Lu2Sc2Si3 (P-6m2)

Lu2Sc2Si3 was derived from La2Y2Si3 (P-6m2; itself a randomly generated crystal) by replacing Y by Sc, then replacing La by Lu.

PBEsol: plane-wave DFT (VASP), gave the structure
PET-OMAD-S: machine-learned potential, relaxed for itself

Computing times, on virtual CPUs of a shared server
Method | k-points | One run
PBEsol (VASP) | 10×10×3 | 79 s on 2 CPUs
SCAN (VASP) | 10×10×3 | 3.9 min on 4 CPUs
PET-OMAD-S | n/a | under 1 s on 1 CPU
One run is the wall time to compute the 7-atom cell from scratch, at fixed geometry with those k-points, plus any analysis of its bands, orbitals and charges, which differs between methods.

A machine-learned potential finds that this structure, once disturbed, distorts and gains at least 194 meV per atom. The density of states is a broadened average over interpolated bands, and can be 20% or more from the value at the Fermi level itself.

The crystal is hexagonal (P-6m2). Its primitive cell in POSCAR format:
Lu2Sc2Si3
1.0
4.4735 0 0
-2.2368 3.8742 0
0 0 9.8751
Si Sc Lu
3 2 2
Direct
0.3333 0.6667 0.8764
0.6667 0.3333 0.5
0.3333 0.6667 0.1236
0 0 0
0.3333 0.6667 0.5
0.6667 0.3333 0.7735
0.6667 0.3333 0.2265

Property | PBEsol | PET-OMAD-S
Formation energy (eV/atom) | −0.339 | −0.336
Volume per atom (Å³) | 24.45 | 24.67
Bulk modulus (GPa) | n/a | 67
Density of states at E_F (states/eV per atom) | 0.75 | n/a

It has no band gap in PBEsol, and the states at the Fermi level are mainly Sc d and Lu d.

At 0 K, PET-OMAD-S finds a vibration that is very soft or unstable.